Relaxed structures from a DFT study of SiH2CH3 adsorbed on Si-terminated ZrSi2(021) (axes c < a < b)

They can include metastable forms and reference structures, such as a clean host or a free molecule. Learned potentials proposed many of the starting structures, and made any amorphous part.

A slab (CH5Si37Zr18), relaxed in rev-vdW-DF2 with the first 30 atoms held:
61
Lattice="9.9472 0 0 -3.7619 9.2084 0 0 0 25" pbc="T T F"
Si 2.498 0.55 6
Si 4.559 3.619 6
Si 6.621 6.689 6
Si 7.399 1.712 6.352
Si -0.487 4.781 6.352
Si 1.575 7.851 6.352
Zr 9.669 0.187 7.045
Zr 1.783 3.256 7.045
Zr 3.845 6.326 7.045
Zr 4.782 1.242 7.301
Zr 6.844 4.311 7.301
Zr -1.041 7.381 7.301
Si -0.833 2.787 7.994
Si 1.229 5.856 7.994
Si 3.291 8.926 7.994
Si 2.007 0.879 8.345
Si 4.068 3.949 8.345
Si 6.13 7.018 8.345
Si 5.917 2.707 9.291
Si -1.969 5.777 9.291
Si 0.093 8.846 9.291
Si 8.756 0.8 9.642
Si 0.871 3.869 9.642
Si 2.932 6.939 9.642
Zr 3.141 2.345 10.335
Zr 5.202 5.414 10.335
Zr -2.683 8.484 10.335
Zr 6.14 0.33 10.591
Zr 8.202 3.4 10.591
Zr 0.316 6.469 10.591
Si 0.507 1.878 11.275
Si 2.568 4.956 11.282
Si 4.638 8.028 11.274
Si 5.425 3.037 11.64
Si -2.474 6.127 11.659
Si -0.423 9.183 11.66
Si 7.241 1.819 12.59
Si -0.641 4.892 12.584
Si 1.415 7.952 12.585
Si 2.254 2.918 13.017
Si 4.336 6.021 13.017
Si -3.548 9.069 13.001
Zr 4.577 1.365 13.62
Zr 6.651 4.457 13.619
Zr -1.252 7.523 13.651
Zr -0.387 2.484 13.862
Zr 1.658 5.567 13.88
Zr 3.741 8.629 13.858
Si 3.99 4.002 14.41
Si 1.817 0.98 14.548
Si 5.969 7.158 14.538
Si 7.026 1.963 14.926
Si -0.879 5.014 14.918
Si 1.214 8.123 14.92
H 1.734 5.471 16.017
Si 2.97 4.604 16.416
H 2.336 3.43 17.087
H 4.358 6.548 17.1
C 3.961 5.658 17.609
H 4.81 5.081 18.004
H 3.33 5.979 18.451

A slab (CH5Si37Zr18), relaxed in rev-vdW-DF2 with the first 30 atoms held:
61
Lattice="9.9472 0 0 -3.7619 9.2084 0 0 0 25" pbc="T T F"
Si 2.498 0.55 6
Si 4.559 3.619 6
Si 6.621 6.689 6
Si 7.399 1.712 6.352
Si -0.487 4.781 6.352
Si 1.575 7.851 6.352
Zr 9.669 0.187 7.045
Zr 1.783 3.256 7.045
Zr 3.845 6.326 7.045
Zr 4.782 1.242 7.301
Zr 6.844 4.311 7.301
Zr -1.041 7.381 7.301
Si -0.833 2.787 7.994
Si 1.229 5.856 7.994
Si 3.291 8.926 7.994
Si 2.007 0.879 8.345
Si 4.068 3.949 8.345
Si 6.13 7.018 8.345
Si 5.917 2.707 9.291
Si -1.969 5.777 9.291
Si 0.093 8.846 9.291
Si 8.756 0.8 9.642
Si 0.871 3.869 9.642
Si 2.932 6.939 9.642
Zr 3.141 2.345 10.335
Zr 5.202 5.414 10.335
Zr -2.683 8.484 10.335
Zr 6.14 0.33 10.591
Zr 8.202 3.4 10.591
Zr 0.316 6.469 10.591
Si 0.509 1.885 11.28
Si 2.575 4.96 11.271
Si 4.629 8.018 11.271
Si -0.404 9.181 11.645
Si 5.401 3.06 11.663
Si -2.491 6.121 11.663
Si 7.231 1.826 12.579
Si -0.656 4.894 12.578
Si 1.411 7.961 12.598
Si 2.279 2.954 13.02
Si 4.328 6.001 12.997
Si -3.573 9.051 13.021
Zr 4.586 1.383 13.625
Zr 6.623 4.46 13.648
Zr -1.247 7.51 13.623
Zr -0.406 2.5 13.812
Zr 1.676 5.554 13.863
Zr 3.739 8.625 13.864
Si 1.876 0.968 14.408
Si 3.902 4.093 14.542
Si 5.933 7.116 14.541
Si 7.038 1.954 14.916
Si -0.848 5.025 14.915
Si 1.196 8.104 14.937
Si 1.694 1.082 16.768
H 3.031 1.578 17.232
H -0.668 1.77 17.234
H -2.203 8.865 17.209
H 0.426 3.182 17.258
C 0.328 2.123 17.539
H 0.396 2.05 18.636

A slab (CH5Si37Zr18), relaxed in rev-vdW-DF2 with the first 30 atoms held:
61
Lattice="9.9472 0 0 -3.7619 9.2084 0 0 0 25" pbc="T T F"
Si 2.498 0.55 6
Si 4.559 3.619 6
Si 6.621 6.689 6
Si 7.399 1.712 6.352
Si -0.487 4.781 6.352
Si 1.575 7.851 6.352
Zr 9.669 0.187 7.045
Zr 1.783 3.256 7.045
Zr 3.845 6.326 7.045
Zr 4.782 1.242 7.301
Zr 6.844 4.311 7.301
Zr -1.041 7.381 7.301
Si -0.833 2.787 7.994
Si 1.229 5.856 7.994
Si 3.291 8.926 7.994
Si 2.007 0.879 8.345
Si 4.068 3.949 8.345
Si 6.13 7.018 8.345
Si 5.917 2.707 9.291
Si -1.969 5.777 9.291
Si 0.093 8.846 9.291
Si 8.756 0.8 9.642
Si 0.871 3.869 9.642
Si 2.932 6.939 9.642
Zr 3.141 2.345 10.335
Zr 5.202 5.414 10.335
Zr -2.683 8.484 10.335
Zr 6.14 0.33 10.591
Zr 8.202 3.4 10.591
Zr 0.316 6.469 10.591
Si 0.508 1.879 11.258
Si 2.578 4.95 11.292
Si 4.638 8.027 11.258
Si 3.321 0.003 11.671
Si 5.399 3.055 11.679
Si 7.439 6.133 11.671
Si 7.22 1.832 12.62
Si -0.691 4.91 12.59
Si 1.379 7.991 12.59
Si 2.261 2.912 13
Si 4.345 6.014 13
Si -3.577 9.084 12.952
Zr 4.569 1.396 13.714
Zr 6.621 4.451 13.714
Zr -1.282 7.543 13.651
Zr -0.371 2.505 13.833
Zr 1.614 5.597 13.843
Zr 3.726 8.604 13.833
Si 1.769 0.962 14.53
Si 3.745 4.166 14.494
Si 5.964 7.207 14.53
Si -0.86 5.036 14.934
Si 1.198 8.1 14.934
Si 7.174 1.862 14.991
H 4.385 1.698 15.696
H 6.273 4.507 15.698
Si 5.302 3.121 15.874
C 5.175 3.208 17.747
H 4.246 2.724 18.075
H 5.171 4.259 18.065
H 6.029 2.698 18.214

A slab (CH5Si37Zr18), relaxed in rev-vdW-DF2 with the first 30 atoms held:
61
Lattice="9.9472 0 0 -3.7619 9.2084 0 0 0 25" pbc="T T F"
Si 2.498 0.55 6
Si 4.559 3.619 6
Si 6.621 6.689 6
Si 7.399 1.712 6.352
Si -0.487 4.781 6.352
Si 1.575 7.851 6.352
Zr 9.669 0.187 7.045
Zr 1.783 3.256 7.045
Zr 3.845 6.326 7.045
Zr 4.782 1.242 7.301
Zr 6.844 4.311 7.301
Zr -1.041 7.381 7.301
Si -0.833 2.787 7.994
Si 1.229 5.856 7.994
Si 3.291 8.926 7.994
Si 2.007 0.879 8.345
Si 4.068 3.949 8.345
Si 6.13 7.018 8.345
Si 5.917 2.707 9.291
Si -1.969 5.777 9.291
Si 0.093 8.846 9.291
Si 8.756 0.8 9.642
Si 0.871 3.869 9.642
Si 2.932 6.939 9.642
Zr 3.141 2.345 10.335
Zr 5.202 5.414 10.335
Zr -2.683 8.484 10.335
Zr 6.14 0.33 10.591
Zr 8.202 3.4 10.591
Zr 0.316 6.469 10.591
Si 0.512 1.883 11.265
Si 2.572 4.951 11.277
Si 4.636 8.025 11.277
Si 5.413 3.058 11.648
Si -2.484 6.11 11.648
Si -0.415 9.187 11.668
Si 7.23 1.826 12.595
Si -0.657 4.894 12.594
Si 1.428 7.949 12.631
Si 2.232 2.928 12.984
Si 4.307 6.016 12.988
Si -3.567 9.104 12.984
Zr 4.552 1.438 13.613
Zr 6.622 4.46 13.646
Zr -1.31 7.52 13.613
Zr -0.403 2.498 13.855
Zr 1.682 5.55 13.879
Zr 3.746 8.622 13.88
Si 3.919 4.002 14.416
Si 6.025 7.136 14.417
Si 1.797 1.02 14.534
Si 7.023 1.958 14.937
Si -0.857 5.035 14.936
Si 0.923 8.288 14.979
H 2.671 5.649 15.731
H 4.023 7.671 15.737
Si 2.556 7.189 16.119
C 2.542 7.184 17.993
H 3.399 6.61 18.374
H 1.613 6.726 18.359
H 2.606 8.214 18.372

A slab (CH5Si37Zr18), relaxed in rev-vdW-DF2 with the first 30 atoms held:
61
Lattice="9.9472 0 0 -3.7619 9.2084 0 0 0 25" pbc="T T F"
Si 2.498 0.55 6
Si 4.559 3.619 6
Si 6.621 6.689 6
Si 7.399 1.712 6.352
Si -0.487 4.781 6.352
Si 1.575 7.851 6.352
Zr 9.669 0.187 7.045
Zr 1.783 3.256 7.045
Zr 3.845 6.326 7.045
Zr 4.782 1.242 7.301
Zr 6.844 4.311 7.301
Zr -1.041 7.381 7.301
Si -0.833 2.787 7.994
Si 1.229 5.856 7.994
Si 3.291 8.926 7.994
Si 2.007 0.879 8.345
Si 4.068 3.949 8.345
Si 6.13 7.018 8.345
Si 5.917 2.707 9.291
Si -1.969 5.777 9.291
Si 0.093 8.846 9.291
Si 8.756 0.8 9.642
Si 0.871 3.869 9.642
Si 2.932 6.939 9.642
Zr 3.141 2.345 10.335
Zr 5.202 5.414 10.335
Zr -2.683 8.484 10.335
Zr 6.14 0.33 10.591
Zr 8.202 3.4 10.591
Zr 0.316 6.469 10.591
Si 0.507 1.887 11.268
Si 2.572 4.949 11.264
Si 4.633 8.015 11.288
Si 5.395 3.075 11.683
Si -2.488 6.107 11.665
Si -0.422 9.201 11.657
Si 7.21 1.848 12.597
Si -0.668 4.895 12.593
Si 1.406 7.97 12.577
Si 2.239 2.922 12.966
Si 4.307 5.992 13.001
Si -3.537 9.133 12.986
Zr 4.549 1.396 13.65
Zr -1.246 7.535 13.614
Zr 6.625 4.465 13.758
Zr 1.675 5.563 13.846
Zr 3.713 8.646 13.823
Zr -0.396 2.491 13.861
Si 5.954 7.153 14.403
Si 1.83 1.014 14.541
Si 3.805 4.009 14.513
Si 7.038 1.935 14.941
Si -0.814 5.051 14.926
Si 1.214 8.1 14.912
H 6.47 4.531 15.9
Si 5.987 5.951 16.387
H 4.655 5.672 17.008
H -1.755 6.76 17.279
C 7.211 6.503 17.702
H 6.805 7.394 18.205
H 7.345 5.71 18.453
